Relaxed surfaces of FeAlO4H2 (Pmn21)

Miller indices refer to the conventional cell with roughly a = 3.0 Å, b = 12.2 Å, c = 3.7 Å. A slab's termination, or an adsorbate's site, needn't be the most stable one. Unless it was free, the lattice is the bulk crystal's, which may come from another functional.

A (010) slab (8 Al, 8 Fe, 16 H and 32 O atoms), relaxed in r2SCAN+rVV10 with the first 20 atoms held:
64
Lattice="6.9739 0 0 2.9513 6.3356 0 0 0 25.9813" pbc="T T F"
Fe 4.221 1.586 11.005
Fe 6.714 3.157 11.002
Fe 9.184 4.754 11.005
Fe 4.703 6.325 11.002
O 2.981 0.794 12.331
O 5.462 2.384 12.34
O 7.944 3.961 12.331
O 3.45 5.552 12.34
H 3.379 0.172 13.001
H 5.856 1.76 13.009
H 8.342 3.339 13.001
H 3.845 4.927 13.009
H 6.861 0.182 13.488
H 2.367 1.764 13.489
H 4.849 3.35 13.488
H 7.33 4.932 13.489
O 6.473 0.789 14.176
O 1.98 2.373 14.173
O 4.462 3.957 14.176
O 6.943 5.541 14.173
H 1.178 0.878 7.214
H 3.668 2.481 7.218
H 6.143 4.043 7.217
H 8.633 5.646 7.22
O 0.746 1.567 7.733
O 3.229 3.158 7.746
O 5.71 4.733 7.734
O 8.193 6.324 7.746
Fe 6.461 0.807 9.079
Fe 1.978 2.376 9.072
Fe 4.45 3.975 9.079
Fe 6.941 5.544 9.072
O 2.992 0.784 9.513
O 5.458 2.385 9.523
O 7.955 3.952 9.514
O 3.447 5.553 9.523
O 0.753 1.565 10.557
O 3.219 3.166 10.565
O 5.715 4.733 10.557
O 8.182 6.334 10.566
Al 0.745 1.572 15.389
Al 3.227 3.156 15.389
Al 5.707 4.74 15.389
Al 8.19 6.324 15.389
O 4.233 1.571 15.712
O 6.715 3.155 15.712
O 2.222 4.738 15.712
O 4.703 6.323 15.712
O 6.481 0.776 16.69
O 1.989 2.36 16.688
O 4.47 3.944 16.69
O 6.951 5.528 16.688
Al 2.991 0.781 17.014
Al 5.472 2.365 17.015
Al 7.953 3.949 17.014
Al 3.461 5.533 17.015
O 4.236 1.566 18.228
O 6.717 3.15 18.228
O 2.224 4.735 18.228
O 4.706 6.318 18.228
H 4.643 0.929 18.824
H 7.124 2.514 18.823
H 2.63 4.1 18.826
H 5.113 5.682 18.823

A (120) slab (16 Al, 16 Fe, 32 H and 64 O atoms), relaxed in r2SCAN+rVV10:
128
Lattice="7.5047 0 0 3.7181 13.6519 0 0 0 24.3453" pbc="T T F"
O 2.769 0.691 6.882
O 6.521 0.691 6.882
Fe 0.867 0.355 7.073
Fe 4.62 0.355 7.073
O 2.89 10.488 7.341
O 6.642 10.488 7.341
H 5.819 11.006 7.329
H 9.572 11.006 7.328
H 3.834 11.519 7.582
H 7.586 11.519 7.583
O 4.59 12.243 7.791
O 8.342 12.242 7.791
O 4.676 8.493 7.892
O 8.428 8.493 7.892
Al 2.811 8.917 8.139
Al 6.563 8.917 8.139
O 2.925 3.457 8.503
O 6.678 3.457 8.503
H 2.137 4.007 8.677
H 5.889 4.007 8.677
O 0.941 1.191 8.815
O 4.694 1.191 8.815
Al 4.67 6.932 8.779
Al 8.422 6.932 8.779
O 2.794 7.108 8.778
O 6.546 7.108 8.778
H 3.955 4.505 8.944
H 7.707 4.505 8.944
Fe 2.806 1.659 8.992
Fe 6.558 1.659 8.992
O 4.662 5.166 9.269
O 8.414 5.166 9.269
Fe 4.676 12.777 9.686
Fe 8.429 12.777 9.686
O 6.552 13.241 9.83
O 10.304 13.241 9.83
O 2.797 9.329 9.976
O 6.55 9.329 9.976
H 5.829 9.982 10.238
H 9.582 9.982 10.238
H 3.962 10.382 10.336
H 7.715 10.382 10.336
O 4.665 7.363 10.579
O 8.417 7.363 10.579
O 4.706 10.995 10.584
O 8.459 10.995 10.584
Al 2.789 7.637 10.744
Al 6.542 7.637 10.744
O 2.846 2.043 11.007
O 6.599 2.043 11.007
Al 4.665 5.484 11.139
Al 8.418 5.484 11.139
H 2.119 2.657 11.274
H 5.871 2.658 11.274
O 2.787 5.812 11.317
O 6.54 5.812 11.317
H 3.969 3.097 11.453
H 7.722 3.097 11.453
O 4.652 13.478 11.666
O 8.404 13.478 11.666
Fe 2.816 0.222 11.806
Fe 6.568 0.222 11.806
O 4.676 3.728 11.779
O 8.428 3.728 11.779
Fe 4.673 11.534 12.537
Fe 8.425 11.534 12.537
O 2.8 8.026 12.572
O 6.553 8.026 12.572
O 6.548 11.927 12.679
O 10.3 11.927 12.679
H 5.851 8.657 12.901
H 9.603 8.657 12.901
O 4.666 5.942 13.032
O 8.418 5.942 13.032
H 4.001 9.103 13.089
H 7.754 9.103 13.089
Al 2.791 6.267 13.212
Al 6.544 6.267 13.212
O 4.723 9.724 13.355
O 8.475 9.724 13.355
Al 4.672 4.114 13.608
Al 8.424 4.114 13.608
O 2.844 0.74 13.76
O 6.596 0.74 13.76
O 2.794 4.389 13.768
O 6.547 4.389 13.768
H 2.1 1.352 14.011
H 5.852 1.352 14.011
H 3.969 1.766 14.11
H 7.721 1.766 14.111
O 0.935 2.419 14.371
O 4.687 2.419 14.371
O 4.679 12.157 14.516
O 8.432 12.157 14.516
Fe 6.563 12.62 14.657
Fe 10.315 12.62 14.657
O 2.794 6.584 15.082
O 6.546 6.583 15.082
H 2.086 7.243 15.409
H 5.838 7.243 15.409
Fe 4.688 10.083 15.37
Fe 8.44 10.083 15.37
O 6.581 10.558 15.54
O 10.333 10.558 15.54
O 4.679 4.641 15.565
O 8.432 4.641 15.565
Al 2.803 4.817 15.569
Al 6.555 4.816 15.569
H 4.022 7.731 15.675
H 7.775 7.731 15.675
O 4.808 8.285 15.852
O 8.56 8.285 15.853
Al 0.948 2.829 16.213
Al 4.7 2.829 16.213
O 2.812 3.259 16.455
O 6.564 3.259 16.455
O 6.477 13.148 16.579
O 10.23 13.148 16.579
H 2.01 0.204 16.787
H 5.762 0.203 16.787
H 0.222 0.737 17.029
H 3.974 0.737 17.028
O 1.038 1.266 17.014
O 4.791 1.266 17.014
Fe 6.502 11.37 17.288
Fe 10.254 11.37 17.288
O 4.649 11.027 17.473
O 8.401 11.027 17.473

A (001) slab (24 Al, 24 Fe, 48 H and 96 O atoms), relaxed in r2SCAN+rVV10 with the first 64 atoms held:
192
Lattice="11.7749 0 0 0.0002 12.3173 0 0 0 24.2531" pbc="T T F"
Fe 1.461 0.969 10.847
Fe 4.402 0.972 10.83
Fe 7.349 0.969 10.847
Fe 10.29 0.972 10.83
O 2.931 2.298 10.828
O 5.877 2.307 10.823
O 8.818 2.298 10.828
O 11.765 2.307 10.823
O 1.461 5.677 10.84
O 4.404 5.678 10.841
O 7.348 5.677 10.84
O 10.292 5.678 10.841
Al 2.932 6.978 10.836
Al 5.877 6.978 10.837
Al 8.82 6.978 10.836
Al 11.764 6.978 10.837
O 1.46 8.19 10.826
O 4.404 8.192 10.824
O 7.348 8.19 10.826
O 10.292 8.192 10.824
O 2.933 11.8 10.845
O 5.874 11.809 10.822
O 8.821 11.8 10.845
O 11.761 11.809 10.822
H 1.46 8.879 11.545
H 4.403 8.879 11.542
H 7.348 8.879 11.545
H 10.291 8.879 11.542
H 2.932 2.969 11.566
H 5.874 2.978 11.56
H 8.819 2.969 11.566
H 11.761 2.978 11.56
O 1.457 0.527 12.733
O 4.397 0.534 12.711
O 7.345 0.527 12.733
O 10.285 0.534 12.711
O 2.928 4.143 12.708
O 5.871 4.146 12.708
O 8.815 4.143 12.708
O 11.759 4.146 12.708
Al 1.456 5.358 12.715
Al 4.4 5.358 12.715
Al 7.343 5.358 12.715
Al 10.288 5.358 12.715
O 2.928 6.658 12.715
O 5.872 6.659 12.715
O 8.816 6.658 12.715
O 11.759 6.659 12.715
O 1.454 10.028 12.688
O 4.402 10.038 12.69
O 7.341 10.028 12.688
O 10.289 10.038 12.69
Fe 2.928 11.362 12.719
Fe 5.87 11.368 12.701
Fe 8.815 11.362 12.719
Fe 11.758 11.368 12.701
H 2.926 3.461 13.431
H 5.872 3.459 13.43
H 8.814 3.461 13.431
H 11.759 3.459 13.43
H 1.45 9.359 13.427
H 4.403 9.366 13.427
H 7.337 9.359 13.427
H 10.29 9.366 13.427
O 2.97 2.172 6.75
O 8.857 2.172 6.749
O 5.878 2.181 6.843
O 11.766 2.181 6.843
O 1.459 8.048 6.808
O 4.404 8.046 6.805
O 7.347 8.048 6.808
O 10.292 8.046 6.805
H 1.458 9.004 6.934
H 4.406 9.004 6.902
H 7.345 9.004 6.934
H 10.294 9.004 6.902
H 2.997 3.101 7.039
H 8.884 3.101 7.039
O -0.001 11.978 6.964
O 2.983 11.991 6.993
O 5.887 11.978 6.964
O 8.871 11.991 6.993
Fe 1.484 0.924 7.108
Fe 4.42 0.903 7.08
Fe 7.371 0.924 7.108
Fe 10.307 0.903 7.08
H 5.856 3.093 7.191
H 11.744 3.093 7.191
O 1.461 5.734 7.15
O 4.403 5.733 7.151
O 7.348 5.734 7.15
O 10.291 5.733 7.151
Al 2.931 6.886 7.207
Al 5.876 6.885 7.207
Al 8.819 6.886 7.207
Al 11.763 6.885 7.207
O 4.413 10.124 8.849
O 10.3 10.124 8.849
O 2.933 4.163 8.92
O 5.875 4.161 8.918
O 8.821 4.163 8.92
O 11.762 4.161 8.918
Al 1.461 5.328 8.945
Al 4.403 5.331 8.946
Al 7.349 5.328 8.945
Al 10.29 5.331 8.946
O 1.466 10.109 8.853
O 7.353 10.109 8.853
Fe 2.941 11.383 8.885
Fe 5.882 11.39 8.868
Fe 8.829 11.383 8.885
Fe 11.769 11.39 8.868
O 1.484 0.557 8.984
O 4.43 0.584 8.972
O 7.371 0.557 8.984
O 10.318 0.584 8.972
O 2.932 6.69 9.028
O 5.876 6.689 9.028
O 8.82 6.69 9.028
O 11.763 6.689 9.028
H 2.933 3.408 9.541
H 5.875 3.411 9.548
H 8.821 3.408 9.541
H 11.762 3.411 9.548
H 1.462 9.343 9.477
H 7.349 9.343 9.477
H 4.414 9.359 9.477
H 10.302 9.359 9.477
Al 2.927 7.014 14.544
Al 5.871 7.013 14.544
Al 8.815 7.014 14.544
Al 11.759 7.013 14.544
Fe 1.424 0.918 14.631
Fe 4.396 0.905 14.61
Fe 7.312 0.917 14.631
Fe 10.283 0.905 14.61
O 1.456 5.66 14.567
O 4.4 5.661 14.567
O 7.344 5.66 14.567
O 10.287 5.661 14.567
O 1.455 8.215 14.615
O 4.399 8.219 14.614
O 7.342 8.215 14.615
O 10.286 8.219 14.614
O 2.904 11.759 14.63
O 5.847 11.759 14.62
O 8.791 11.759 14.63
O 11.735 11.759 14.62
O 2.916 2.27 14.666
O 5.851 2.299 14.678
O 8.803 2.27 14.666
O 11.738 2.299 14.678
H 2.924 2.896 15.403
H 5.851 2.935 15.407
H 8.811 2.896 15.403
H 11.738 2.935 15.407
H 1.452 8.846 15.371
H 4.395 8.847 15.371
H 7.34 8.846 15.371
H 10.282 8.847 15.371
Al 1.456 5.546 16.368
Al 4.399 5.545 16.368
Al 7.344 5.546 16.368
Al 10.287 5.545 16.368
O 2.928 6.658 16.413
O 5.871 6.657 16.413
O 8.816 6.658 16.413
O 11.758 6.657 16.413
Fe 2.902 11.524 16.5
Fe 5.846 11.513 16.495
Fe 8.789 11.524 16.5
Fe 11.734 11.513 16.495
O 1.429 0.443 16.649
O 4.371 0.391 16.644
O 7.316 0.443 16.649
O 10.259 0.391 16.644
O 1.43 10.1 16.736
O 7.318 10.1 16.736
O 2.929 4.336 16.843
O 5.874 4.336 16.845
O 8.817 4.336 16.843
O 11.761 4.336 16.844
O 4.368 10.088 16.779
O 10.256 10.088 16.779
H 2.928 3.484 17.292
H 5.879 3.485 17.297
H 8.816 3.484 17.292
H 11.766 3.485 17.297
H 4.358 9.333 17.376
H 10.245 9.333 17.376
H 1.426 9.397 17.394
H 7.314 9.397 17.393

A (011) slab (24 Al, 24 Fe, 48 H and 96 O atoms), relaxed in r2SCAN+rVV10 with the first 84 atoms held:
192
Lattice="11.7749 0 0 -5.8782 12.8704 0 0 0 25.373" pbc="T T F"
O -1.477 8.782 10.666
O 1.463 8.773 10.661
O 4.411 8.782 10.666
O 7.35 8.773 10.661
H -0.014 1.269 11.118
H 2.932 1.26 11.121
H 5.874 1.269 11.118
H 8.819 1.26 11.121
Fe -2.95 10.04 11.08
Fe 2.937 10.04 11.08
Fe -0.008 10.051 11.064
Fe 5.879 10.051 11.064
O -1.483 4.062 11.217
O 1.461 4.061 11.216
O 4.404 4.062 11.217
O 7.348 4.061 11.216
H -1.475 7.924 11.175
H 1.459 7.917 11.172
H 4.412 7.924 11.175
H 7.346 7.917 11.172
O -4.421 11.453 11.525
O -1.481 11.467 11.506
O 1.466 11.453 11.525
O 4.407 11.467 11.506
Al -0.011 5.307 11.592
Al 2.932 5.307 11.592
Al 5.877 5.307 11.592
Al 8.82 5.307 11.592
O -1.483 6.472 11.934
O 1.46 6.469 11.935
O 4.404 6.472 11.934
O 7.348 6.469 11.935
O 2.928 2.05 12.555
O 8.815 2.05 12.555
O -0.016 2.052 12.557
O 5.871 2.052 12.557
H -1.484 6.92 12.822
H 1.46 6.919 12.824
H 4.403 6.92 12.822
H 7.348 6.919 12.824
Al 1.456 3.21 12.916
Al 4.4 3.21 12.917
Al 7.343 3.21 12.916
Al 10.288 3.21 12.917
H -0.016 1.185 13.046
H 2.926 1.186 13.048
H 5.872 1.185 13.046
H 8.814 1.186 13.048
O -2.954 9.917 13.006
O -0.014 9.932 12.987
O 2.933 9.917 13.006
O 5.874 9.932 12.987
O -0.016 4.454 13.296
O 2.928 4.453 13.295
O 5.872 4.454 13.296
O 8.816 4.453 13.295
Fe -4.426 11.339 13.441
Fe -1.485 11.346 13.425
Fe 1.461 11.339 13.441
Fe 4.402 11.346 13.425
O -2.957 12.614 13.811
O -0.01 12.625 13.808
O 2.931 12.614 13.811
O 5.877 12.625 13.808
O -1.486 7.694 14.257
O 1.454 7.685 14.252
O 4.402 7.694 14.257
O 7.341 7.685 14.252
H -0.023 0.181 14.709
H 2.923 0.172 14.712
H 5.865 0.181 14.709
H 8.81 0.172 14.712
Fe -2.959 8.952 14.671
Fe -0.017 8.963 14.655
Fe 2.928 8.952 14.671
Fe 5.87 8.963 14.655
O 1.452 2.973 14.807
O 4.395 2.974 14.808
O 7.339 2.973 14.807
O 10.283 2.974 14.808
H -1.484 6.836 14.766
H 1.45 6.829 14.763
H 4.403 6.836 14.766
H 7.337 6.829 14.763
O -1.458 10.191 6.812
O 4.429 10.189 6.812
H -1.447 9.223 6.906
H 4.44 9.221 6.909
O -4.413 10.163 6.854
O 1.473 10.164 6.853
H 1.463 9.203 7.03
H 7.352 9.202 7.032
Fe -2.943 11.275 7.53
Fe 0.008 11.316 7.51
Fe 2.944 11.275 7.53
Fe 5.895 11.314 7.51
O -1.483 5.28 7.719
O 1.461 5.285 7.717
O 4.404 5.281 7.719
O 7.348 5.285 7.717
O -1.451 12.513 7.834
O 4.437 12.511 7.834
O -4.397 12.52 7.873
O 1.491 12.52 7.873
Al -0.012 6.314 8.133
Al 2.934 6.314 8.133
Al 5.875 6.314 8.133
Al 8.821 6.314 8.132
O -1.481 7.622 8.126
O 1.461 7.631 8.141
O 4.406 7.622 8.127
O 7.349 7.632 8.141
H 1.461 8.222 8.92
H 7.349 8.222 8.921
H -1.481 8.252 8.87
H 4.406 8.251 8.873
O -0.011 3.214 8.961
O 2.932 3.214 8.962
O 5.877 3.214 8.961
O 8.819 3.214 8.962
H -0.01 2.273 9.191
H 2.93 2.271 9.178
H 5.878 2.273 9.191
H 8.818 2.271 9.178
Al -1.483 4.281 9.279
Al 1.46 4.283 9.279
Al 4.404 4.28 9.279
Al 7.347 4.282 9.279
O -2.919 10.975 9.422
O 0.012 10.99 9.408
O 2.968 10.975 9.422
O 5.9 10.989 9.408
O -0.011 5.589 9.796
O 2.932 5.588 9.795
O 5.877 5.589 9.796
O 8.819 5.588 9.795
Fe -4.417 12.457 9.772
Fe -1.475 12.457 9.764
Fe 1.471 12.457 9.772
Fe 4.412 12.457 9.764
O -0.013 0.789 10.243
O 2.933 0.779 10.245
O 5.874 0.789 10.243
O 8.82 0.779 10.245
Al -0.018 4.221 15.149
Al 2.925 4.222 15.149
Al 5.869 4.221 15.149
Al 8.813 4.222 15.149
O -1.502 10.392 15.141
O 4.386 10.391 15.141
O -4.439 10.382 15.155
O 1.449 10.382 15.155
O -1.49 5.398 15.56
O 1.453 5.394 15.563
O 4.398 5.398 15.56
O 7.341 5.394 15.563
O 2.922 1.019 16.547
O 8.81 1.019 16.547
Al 1.453 2.303 16.494
Al 4.395 2.303 16.494
Al 7.341 2.304 16.494
Al 10.282 2.303 16.494
H -1.488 5.657 16.49
H 1.453 5.653 16.492
H 4.399 5.657 16.49
H 7.34 5.654 16.492
O -0.021 1.019 16.552
O 5.866 1.019 16.552
O -0.031 8.806 16.687
O 5.857 8.807 16.687
O -0.019 3.382 16.84
O 2.925 3.384 16.841
O 5.868 3.382 16.84
O 8.812 3.384 16.841
O -2.975 8.832 16.766
O 2.913 8.832 16.766
H -0.023 0.09 16.863
H 2.919 0.092 16.876
H 5.864 0.09 16.863
H 8.806 0.092 16.876
Fe -4.443 9.991 16.988
Fe -1.503 10.002 16.976
Fe 1.444 9.99 16.988
Fe 4.385 10.002 16.976
O -0.031 11.247 17.719
O 5.857 11.248 17.72
O -2.975 11.296 17.725
O 2.912 11.296 17.725
H -0.037 11.547 18.632
H 5.851 11.547 18.632
H -2.976 11.604 18.635
H 2.912 11.604 18.635
